Relaxed crystal structures

Zn3OF4 (Cmcm), relaxed in r2SCAN+rVV10:
{"group": "Cmcm", "cell": {"a": 3.839, "b": 10.13, "c": 10.076}, "sites": [["Zn", "4c", 0, 0.2035, 0.25], ["Zn", "8f", 0, 0.1349, 0.5803], ["O", "4c", 0, 0.7699, 0.25], ["F", "8f", 0, 0.0599, 0.1116], ["F", "8f", 0, 0.3209, 0.0539]]}

Zn3OF4 (P-4m2), relaxed in r2SCAN+rVV10:
{"group": "P-4m2", "cell": {"a": 3.343, "c": 10.161}, "sites": [["O", "1a", 0, 0, 0], ["Zn", "2g", 0, 0.5, 0.1022], ["F", "2f", 0.5, 0.5, 0.1931], ["Zn", "1d", 0, 0, 0.5], ["F", "2g", 0, 0.5, 0.4104]]}

CdZn3O4 (Pmn21), relaxed in r2SCAN+rVV10:
{"group": "Pmn2_1", "cell": {"a": 6.643, "b": 5.744, "c": 5.326}, "sites": [["Cd", "2a", 0, 0.1639, 0], ["Zn", "2a", 0, 0.8228, 0.5011], ["Zn", "4b", 0.2486, 0.336, 0.4989], ["O", "2a", 0, 0.1586, 0.4165], ["O", "2a", 0, 0.8031, 0.8708], ["O", "4b", 0.2327, 0.6547, 0.3677]]}

CdZn3O4 (I-42m), relaxed in r2SCAN+rVV10:
{"group": "I-42m", "cell": {"a": 4.691, "c": 9.229}, "sites": [["Cd", "2a", 0, 0, 0], ["Zn", "2b", 0, 0, 0.5], ["Zn", "4d", 0, 0.5, 0.25], ["O", "8i", 0.2699, 0.2699, 0.1342]]}

CdZn3O4 (P21), relaxed in r2SCAN+rVV10:
{"group": "P2_1", "cell": {"a": 5.775, "b": 5.266, "c": 6.667, "beta": 89.97}, "sites": [["Cd", "2a", 0.9082, 0, 0.8667], ["Zn", "2a", 0.9112, 0.0039, 0.3795], ["Zn", "2a", 0.4271, 0.0037, 0.132], ["Zn", "2a", 0.4146, 0.0033, 0.617], ["O", "2a", 0.9043, 0.4214, 0.8578], ["O", "2a", 0.9029, 0.3765, 0.3973], ["O", "2a", 0.4539, 0.3788, 0.1275], ["O", "2a", 0.4121, 0.3809, 0.6229]]}

CdZn3O4 (Cm), relaxed in r2SCAN+rVV10:
{"group": "Cm", "cell": {"a": 16.5, "b": 6.635, "c": 5.724, "beta": 103.5}, "sites": [["Cd", "2a", 0, 0, 0], ["Cd", "2a", 0.6727, 0, 0.7873], ["Cd", "2a", 0.3425, 0, 0.5602], ["Zn", "2a", 0.5056, 0, 0.0172], ["Zn", "2a", 0.1719, 0, 0.7835], ["Zn", "2a", 0.8383, 0, 0.5465], ["Zn", "4b", 0.0069, 0.25, 0.5028], ["Zn", "4b", 0.1706, 0.2464, 0.2817], ["Zn", "4b", 0.3371, 0.249, 0.0613], ["O", "2a", 0.1369, 0, 0.0895], ["O", "2a", 0.6278, 0, 0.1178], ["O", "4b", 0.1293, 0.2309, 0.5769], ["O", "2a", 0.8113, 0, 0.867], ["O", "2a", 0.2948, 0, 0.8857], ["O", "4b", 0.2931, 0.2656, 0.3514], ["O", "2a", 0.4795, 0, 0.6616], ["O", "2a", 0.9611, 0, 0.6081], ["O", "4b", 0.4594, 0.2301, 0.1557]]}

CdZn3O4 (R3m), relaxed in r2SCAN+rVV10:
{"group": "R3m", "cell": {"a": 6.621, "c": 24.104}, "sites": [["Cd", "3a", 0, 0, 0], ["Cd", "3a", 0, 0, 0.5626], ["Cd", "3a", 0, 0, 0.7826], ["Zn", "9b", 0.4958, 0.5042, 0.0044], ["Zn", "9b", 0.5045, 0.4955, 0.5581], ["Zn", "9b", 0.4994, 0.5006, 0.7805], ["O", "3a", 0, 0, 0.0908], ["O", "3a", 0, 0, 0.6537], ["O", "3a", 0, 0, 0.8747], ["O", "9b", 0.4883, 0.5117, 0.0859], ["O", "9b", 0.513, 0.487, 0.6396], ["O", "9b", 0.4914, 0.5086, 0.8622]]}

HgZn3O4 (I-4m2), relaxed in r2SCAN+rVV10:
{"group": "I-4m2", "cell": {"a": 3.236, "c": 21.163}, "sites": [["Hg", "2d", 0, 0.5, 0.75], ["Zn", "2a", 0, 0, 0], ["Zn", "4e", 0, 0, 0.6065], ["O", "4f", 0, 0.5, 0.0531], ["O", "4f", 0, 0.5, 0.8429]]}

HgZn3O4 (C2), relaxed in r2SCAN+rVV10:
{"group": "C2", "cell": {"a": 4.486, "b": 4.647, "c": 9.874, "beta": 88.92}, "sites": [["Hg", "2b", 0, 0.25, 0.5], ["Zn", "2a", 0, 0.0885, 0], ["Zn", "4c", 0.4866, 0.0873, 0.2284], ["O", "4c", 0.2452, 0.3387, 0.1141], ["O", "4c", 0.2258, 0.8402, 0.3415]]}

HgZn3O4 (P21), relaxed in r2SCAN+rVV10:
{"group": "P2_1", "cell": {"a": 3.248, "b": 5.315, "c": 11.866, "beta": 91.07}, "sites": [["Hg", "2a", 0.1536, 0.933, 0.935], ["Zn", "2a", 0.5499, 0.4783, 0.8102], ["Zn", "2a", 0.5082, -0.0127, 0.6546], ["Zn", "2a", 0.0069, 0.4896, 0.5786], ["O", "2a", 0.0516, 0.3949, 0.8972], ["O", "2a", 0.5544, 0.8514, 0.8054], ["O", "2a", 0.5113, 0.36, 0.6552], ["O", "2a", 0.0039, 0.8618, 0.577]]}

HgZn3O4 (P21), relaxed in r2SCAN+rVV10:
{"group": "P2_1", "cell": {"a": 5.814, "b": 5.31, "c": 6.695, "beta": 89.92}, "sites": [["Hg", "2a", 0.9065, 0.97, 0.867], ["Zn", "2a", 0.908, -0.0206, 0.3816], ["Zn", "2a", 0.4298, -0.0211, 0.1332], ["Zn", "2a", 0.4148, -0.0192, 0.6154], ["O", "2a", 0.8999, 0.4065, 0.8508], ["O", "2a", 0.8978, 0.3481, 0.4044], ["O", "2a", 0.4658, 0.3504, 0.1281], ["O", "2a", 0.4115, 0.3548, 0.6225]]}
